Relaxed structures: P-3m1 Ho2O2Se(01-11) on P2/c GdTaO4(001)

3 cells of Ho2O2Se(01-11) on 3 of GdTaO4(001), with [1-213] along [110]; the film is strained by +2.4% and −3.5% in the plane and +0.2% along its normal. The learned potential PET-MAD placed the film on the substrate, for up to three pairs of terminations. DFT then relaxed up to 6 Å on each side of the interface, with the rest of the substrate held and the rest of the film rigid, and the same atoms of each slab alone.

The interface (21 Gd, 42 Ho, 126 O, 21 Se and 21 Ta atoms), relaxed in r2SCAN+rVV10:
231
Lattice="5.141 5.4617 0 -10.282 5.4617 0 0 0 51.84" pbc="T T F"
O -4.891 2.74 6.617
O 0.25 2.74 6.617
O -4.891 8.201 6.617
O -6.906 5.14 6.8
O -1.765 5.14 6.8
O 3.376 5.14 6.8
Ta -5.8 3.945 7.664
Ta -0.659 3.945 7.664
Gd -8.4 6.756 7.717
Gd -3.26 6.756 7.717
Gd 1.882 6.756 7.717
Ta -5.8 9.406 7.664
O -4.474 5.08 8.414
O 0.667 5.08 8.414
O -4.474 10.542 8.414
O -1.979 2.975 8.754
O -7.12 8.437 8.754
O -1.979 8.437 8.754
O 0.49 2.45 9.22
O -4.651 7.911 9.22
O 0.49 7.911 9.22
O -7.186 5.871 9.484
O -2.045 5.871 9.484
O 3.096 5.871 9.484
Ta -0.859 1.624 10.309
Gd -3.448 4.163 10.299
Gd 1.693 4.163 10.299
Ta -6 7.085 10.309
Ta -0.859 7.085 10.309
Gd -3.448 9.625 10.299
O 0.291 0.396 11.107
O -4.85 5.858 11.107
O 0.291 5.858 11.107
O -2.212 2.407 11.523
O -7.353 7.868 11.523
O -2.212 7.868 11.523
O -4.971 3.023 11.727
O 0.17 3.023 11.727
O -4.971 8.485 11.727
O -7.5 5.005 12.149
O -2.359 5.005 12.149
O 2.782 5.005 12.149
Ta -6.319 3.785 12.932
Ta -1.178 3.785 12.932
Gd -8.889 6.745 12.932
Gd -3.748 6.745 12.932
Gd 1.393 6.745 12.932
Ta -6.319 9.247 12.932
O -5.137 5.005 13.715
O 0.004 5.005 13.715
O -5.137 10.467 13.715
O -2.512 3.068 14.21
O 2.629 3.068 14.21
O -2.512 8.53 14.21
O -0.153 2.394 14.299
O -5.294 7.856 14.299
O -0.153 7.856 14.299
O -7.81 5.918 14.794
O -2.669 5.918 14.794
O 2.472 5.918 14.794
Ta -1.487 1.676 15.577
Gd -4.058 4.179 15.577
Gd 1.083 4.179 15.577
Ta -6.628 7.138 15.577
Ta -1.487 7.138 15.577
Gd -4.058 9.64 15.577
O -0.306 0.457 16.359
O -5.447 5.918 16.359
O -0.306 5.918 16.359
O -2.821 2.394 16.855
O -5.604 3.068 16.944
O -0.463 3.068 16.944
O -7.962 7.856 16.855
O -2.821 7.856 16.855
O -5.604 8.53 16.944
O -8.119 5.005 17.439
O -2.978 5.005 17.439
O 2.163 5.005 17.439
Gd 0.774 1.283 18.222
Ta -6.938 3.785 18.222
Ta -1.797 3.785 18.222
Ta 3.344 3.785 18.222
Gd -4.367 6.745 18.222
Gd 0.774 6.745 18.222
O -5.756 5.005 19.004
O -0.615 5.005 19.004
O 4.526 5.005 19.004
O 2.013 2.999 19.416
O -3.156 3.065 19.434
O -0.77 2.389 19.545
O -3.13 8.511 19.487
O -5.896 7.873 19.663
O -0.772 7.856 19.701
O 1.893 5.884 20.023
O -8.428 5.836 20.121
O -3.293 5.904 20.154
Ta -2.122 1.701 20.806
Gd 0.52 4.178 20.785
Gd -4.691 4.166 20.913
Ta -7.246 7.082 20.864
Ta -2.169 7.184 20.943
Gd -4.729 9.658 20.955
O -6.105 5.836 21.704
O 4.04 5.863 21.734
O -3.506 2.405 21.897
O 1.601 2.428 21.879
O -1.078 5.825 21.852
O -3.574 7.948 22.028
O -1.031 3.153 22.086
O -6.321 8.335 22.449
O -1.165 8.43 22.421
O 1.313 4.877 22.896
O -3.515 5.021 22.895
O -8.956 4.996 23.041
Ta -1.817 4.426 23.356
Ta 2.384 3.456 23.512
Gd 0.399 7.072 23.519
Gd -4.947 6.664 23.559
Gd -0.408 1.144 23.746
Ta -2.491 9.354 23.756
O -5.96 4.736 24.243
O -2.028 2.816 24.35
O 1.536 2.073 24.457
O -0.873 5.543 24.534
O 3.501 4.548 24.556
O -3.209 7.807 24.599
O -4.554 2.431 25.631
O -7.92 4.537 25.718
O -0.754 1.006 26.011
Ho -5.64 4.317 26.445
Se -6.196 7.254 26.378
Ho -2.214 2.607 26.565
Se -3.04 5.322 26.607
Ho -8.936 6.365 26.62
Se 0.597 3.673 26.747
Ho 3.387 4.671 26.806
Ho -0.269 6.282 26.819
Ho -3.581 8.229 26.811
O 1.99 6.354 27.523
O -1.466 8.118 27.511
O -4.77 9.996 27.57
O -5.447 4.827 28.731
O -1.968 3.029 28.806
O -8.752 6.684 28.795
Ho 0.199 2.962 29.499
Ho -3.268 4.748 29.477
Ho -6.629 6.572 29.505
Se 2.965 3.928 29.604
Se -0.525 5.761 29.627
Se -3.932 7.56 29.613
Ho 2.236 6.737 29.733
Ho -1.204 8.557 29.735
Ho -4.598 10.39 29.755
O -0.733 1.194 30.463
O -4.198 3.017 30.466
O -7.59 4.835 30.484
O 0.419 3.34 31.714
O -3.008 5.16 31.714
O -6.436 6.981 31.714
Ho 2.579 3.256 32.45
Ho -0.848 5.076 32.45
Ho -4.275 6.897 32.45
Se 1.879 6.066 32.567
Se -1.548 7.887 32.567
Se -4.976 9.707 32.567
Ho -0.532 1.593 32.683
Ho -3.96 3.413 32.683
Ho -7.387 5.234 32.683
O -1.801 3.329 33.421
O -5.229 5.149 33.421
O -8.656 6.97 33.421
O 2.789 3.65 34.672
O -0.638 5.47 34.672
O -4.066 7.291 34.672
Ho 1.522 5.386 35.408
Ho -1.905 7.207 35.408
Ho -5.333 9.027 35.408
Se -0.892 0.914 35.525
Se -4.319 2.735 35.525
Se -7.747 4.555 35.525
Ho -1.59 3.723 35.641
Ho -5.017 5.544 35.641
Ho -8.444 7.364 35.641
O 0.569 3.639 36.379
O -2.859 5.459 36.379
O -6.286 7.28 36.379
O 1.731 5.78 37.63
O -1.696 7.601 37.63
O -5.123 9.421 37.63
Ho 3.892 5.696 38.367
Ho 0.465 7.517 38.367
Ho -2.963 9.337 38.367
Se -1.95 3.045 38.484
Se -5.377 4.865 38.484
Se -8.804 6.686 38.484
Ho 0.78 4.033 38.6
Ho -2.647 5.853 38.6
Ho -6.075 7.674 38.6
O 2.939 3.948 39.337
O -0.489 5.769 39.337
O -3.916 7.59 39.337
O -1.045 0.614 40.615
O -4.473 2.434 40.615
O -7.9 4.255 40.615
Ho -2.311 2.362 41.315
Ho -5.739 4.183 41.315
Ho -9.166 6.003 41.315
Se 0.431 3.368 41.428
Se -2.996 5.189 41.428
Se -6.423 7.009 41.428
Ho 3.158 4.337 41.636
Ho -0.269 6.157 41.636
Ho -3.697 7.978 41.636
O 1.891 6.077 42.378
O -1.536 7.897 42.378
O -4.963 9.718 42.378
O -2.06 2.822 43.469
O -5.487 4.643 43.469
O -8.914 6.464 43.469
Ho 0.089 2.727 44.195
Ho -3.339 4.548 44.195
Ho -6.766 6.368 44.195
Ho 2.16 6.568 44.578
Ho -1.267 8.389 44.578
Ho -4.694 10.209 44.578
Se 2.797 3.664 44.743
Se -0.63 5.484 44.743
Se -4.058 7.305 44.743
O -0.814 1.041 45.16
O -4.241 2.861 45.16
O -7.669 4.682 45.16

The strained slab of P-3m1 Ho2O2Se(01-11) alone (42 Ho, 42 O and 21 Se atoms), relaxed in r2SCAN+rVV10:
105
Lattice="5.141 5.4617 0 -10.282 5.4617 0 0 0 33.6" pbc="T T F"
O -0.942 0.8 7.275
O -4.369 2.621 7.275
O -7.796 4.441 7.275
Se 0.579 3.622 7.673
Se -2.848 5.443 7.672
Se -6.276 7.263 7.673
Ho -2.216 2.533 7.833
Ho -5.643 4.353 7.833
Ho -9.071 6.173 7.833
Ho 3.292 4.568 8.201
Ho -0.136 6.388 8.201
Ho -3.563 8.209 8.201
O 2.008 6.284 8.916
O -1.42 8.104 8.916
O -4.847 9.925 8.916
O -1.946 3.023 10.008
O -5.374 4.843 10.008
O -8.801 6.664 10.008
Ho 0.212 2.941 10.722
Ho -3.215 4.762 10.722
Ho -6.642 6.582 10.722
Se 2.941 3.915 10.929
Se -0.487 5.736 10.929
Se -3.914 7.556 10.929
Ho 2.261 6.747 11.046
Ho -1.166 8.568 11.046
Ho -4.594 10.388 11.046
O -0.722 1.208 11.737
O -4.149 3.029 11.737
O -7.576 4.85 11.737
O 0.434 3.335 12.991
O -2.994 5.155 12.991
O -6.421 6.976 12.991
Ho 2.594 3.251 13.727
Ho -0.833 5.071 13.727
Ho -4.26 6.892 13.727
Se 1.894 6.061 13.844
Se -1.534 7.881 13.844
Se -4.961 9.702 13.844
Ho -0.518 1.587 13.96
Ho -3.945 3.408 13.96
Ho -7.372 5.229 13.96
O -1.786 3.324 14.698
O -5.214 5.144 14.698
O -8.641 6.965 14.698
O 2.804 3.644 15.949
O -0.624 5.465 15.949
O -4.051 7.286 15.949
Ho 1.537 5.381 16.686
Ho -1.891 7.202 16.686
Ho -5.318 9.022 16.686
Se -0.877 0.909 16.802
Se -4.305 2.729 16.802
Se -7.732 4.55 16.802
Ho -1.575 3.718 16.918
Ho -5.002 5.538 16.918
Ho -8.43 7.359 16.918
O 0.583 3.634 17.656
O -2.844 5.454 17.656
O -6.271 7.275 17.656
O 1.746 5.775 18.907
O -1.681 7.595 18.907
O -5.109 9.416 18.907
Ho 3.907 5.691 19.644
Ho 0.479 7.511 19.644
Ho -2.948 9.332 19.644
Se -1.935 3.039 19.761
Se -5.362 4.86 19.761
Se -8.79 6.681 19.761
Ho 0.795 4.028 19.877
Ho -2.633 5.848 19.877
Ho -6.06 7.669 19.877
O 2.953 3.943 20.614
O -0.474 5.764 20.614
O -3.901 7.584 20.614
O -1.03 0.608 21.892
O -4.458 2.429 21.892
O -7.885 4.25 21.892
Ho -2.297 2.357 22.592
Ho -5.724 4.177 22.592
Ho -9.151 5.998 22.592
Se 0.446 3.363 22.705
Se -2.981 5.184 22.705
Se -6.408 7.004 22.705
Ho 3.173 4.332 22.913
Ho -0.255 6.152 22.913
Ho -3.682 7.973 22.913
O 1.906 6.072 23.654
O -1.521 7.892 23.654
O -4.949 9.713 23.654
O -2.045 2.817 24.746
O -5.472 4.638 24.746
O -8.9 6.458 24.746
Ho 0.103 2.722 25.472
Ho -3.324 4.542 25.472
Ho -6.752 6.363 25.472
Ho 2.175 6.563 25.855
Ho -1.252 8.383 25.855
Ho -4.68 10.204 25.855
Se 2.812 3.659 26.02
Se -0.616 5.479 26.02
Se -4.043 7.3 26.02
O -0.799 1.036 26.437
O -4.227 2.856 26.437
O -7.654 4.677 26.437
